Relaxed surfaces of Cs6As2Se7 (P21/m)

Miller indices refer to the conventional cell with roughly a = 9.7 Å, b = 11.6 Å, c = 10.1 Å, beta = 92.0°. A slab's termination, or an adsorbate's site, needn't be the most stable one. Unless it was free, the lattice is the bulk crystal's, which may come from another functional.

A (10-1) slab (8 As, 24 Cs and 28 Se atoms), relaxed in r2SCAN+rVV10 with the first 30 atoms held:
60
Lattice="11.9827 0 0 0 14.0254 0 0 0 32.7568" pbc="T T F"
Se 8.987 3.342 13.387
Se 8.987 7.553 13.372
As 2.996 12.505 14.068
Cs 0.511 8.714 14.151
Cs 5.48 8.714 14.151
Cs 6.469 1.226 14.499
Cs 11.505 1.226 14.499
As 2.996 5.526 14.751
Cs 8.987 10.712 14.95
Se 1.079 4.276 15.018
Se 4.912 4.276 15.018
Se 1.077 12.166 15.42
Se 4.914 12.166 15.42
Cs 8.987 5.41 16.093
Se 2.996 7.232 16.309
Se 8.987 13.745 16.447
Cs 2.996 1.542 16.664
Se 7.069 8.812 17.337
Se 10.905 8.812 17.337
Se 7.07 2.676 17.739
Se 10.904 2.676 17.739
Cs 2.996 10.265 17.807
As 8.987 1.425 18.006
Cs 0.478 5.726 18.258
Cs 5.513 5.726 18.258
Cs 6.502 12.263 18.605
Cs 11.472 12.263 18.605
As 8.987 8.472 18.689
Se 2.996 3.609 19.369
Se 2.996 13.425 19.385
Cs 8.987 3.771 8.482
Cs 8.987 12.493 9.527
Se 8.987 6.95 9.613
Se 7.066 1.744 10.474
Se 10.908 1.744 10.474
Se 7.086 9.869 11.095
Se 10.888 9.869 11.095
As 8.987 8.559 11.267
Cs 0.491 12.801 11.653
Cs 5.501 12.801 11.653
Cs 6.369 5.278 11.8
Cs 11.605 5.278 11.8
As 8.987 1.486 11.891
Se 2.996 10.686 12.525
Se 2.996 6.464 12.633
Se 8.987 0.488 20.123
Se 8.987 10.291 20.231
As 2.996 5.465 20.866
Cs 0.378 1.673 20.956
Cs 5.614 1.673 20.956
Cs 6.482 8.176 21.103
Cs 11.492 8.176 21.103
As 2.996 12.418 21.49
Se 1.094 11.108 21.662
Se 4.897 11.108 21.662
Se 1.075 5.207 22.283
Se 4.916 5.207 22.283
Se 2.996 0.002 23.144
Cs 2.996 8.484 23.229
Cs 2.996 3.181 24.275
